Relaxed structures: Sr2Ni3Sb4

In Sr2Ni3Sb4, every Ni atom was replaced by Co, Pd or Pt. Each began in the structure of Sr2Ni3Sb4, and the atoms and the lattice relaxed within its symmetry.

Sr2Ni3Sb4 (P-4m2), relaxed in PBEsol:
{"group": "P-4m2", "cell": {"a": 4.382, "c": 10.541}, "sites": [["Ni", "1a", 0, 0, 0], ["Ni", "1b", 0.5, 0.5, 0], ["Ni", "1c", 0.5, 0.5, 0.5], ["Sb", "2g", 0, 0.5, 0.6023], ["Sb", "2g", 0, 0.5, 0.8852], ["Sr", "2g", 0, 0.5, 0.2546]]}

Sr2Co3Sb4 (P-4m2), spin-polarized, relaxed in PBEsol:
{"group": "P-4m2", "cell": {"a": 4.341, "c": 10.656}, "sites": [["Co", "1a", 0, 0, 0], ["Co", "1b", 0.5, 0.5, 0], ["Co", "1c", 0.5, 0.5, 0.5], ["Sb", "2g", 0, 0.5, 0.5974], ["Sb", "2g", 0, 0.5, 0.8859], ["Sr", "2g", 0, 0.5, 0.2536]]}

Sr2Pd3Sb4 (P-4m2), relaxed in PBEsol:
{"group": "P-4m2", "cell": {"a": 4.568, "c": 10.769}, "sites": [["Pd", "1a", 0, 0, 0], ["Pd", "1b", 0.5, 0.5, 0], ["Pd", "1c", 0.5, 0.5, 0.5], ["Sb", "2g", 0, 0.5, 0.611], ["Sb", "2g", 0, 0.5, 0.876], ["Sr", "2g", 0, 0.5, 0.2573]]}

Sr2Pt3Sb4 (P-4m2), unstable to distortion according to a learned potential, relaxed in PBEsol:
{"group": "P-4m2", "cell": {"a": 4.617, "c": 10.691}, "sites": [["Pt", "1a", 0, 0, 0], ["Pt", "1b", 0.5, 0.5, 0], ["Pt", "1c", 0.5, 0.5, 0.5], ["Sb", "2g", 0, 0.5, 0.6082], ["Sb", "2g", 0, 0.5, 0.8787], ["Sr", "2g", 0, 0.5, 0.2558]]}

Sr2Pd3Sb4 (P-4m2), held on the lattice of Sr2Ni3Sb4, relaxed in r2SCAN:
{"group": "P-4m2", "cell": {"a": 4.417, "c": 10.68}, "sites": [["Pd", "1a", 0, 0, 0], ["Pd", "1b", 0.5, 0.5, 0], ["Pd", "1c", 0.5, 0.5, 0.5], ["Sb", "2g", 0, 0.5, 0.6132], ["Sb", "2g", 0, 0.5, 0.8707], ["Sr", "2g", 0, 0.5, 0.2595]]}

Sr2Pd3Sb4 (P-4m2), held on the lattice of Sr2Ni3Sb4, relaxed in PBEsol:
{"group": "P-4m2", "cell": {"a": 4.382, "c": 10.541}, "sites": [["Pd", "1a", 0, 0, 0], ["Pd", "1b", 0.5, 0.5, 0], ["Pd", "1c", 0.5, 0.5, 0.5], ["Sb", "2g", 0, 0.5, 0.6116], ["Sb", "2g", 0, 0.5, 0.8704], ["Sr", "2g", 0, 0.5, 0.2582]]}
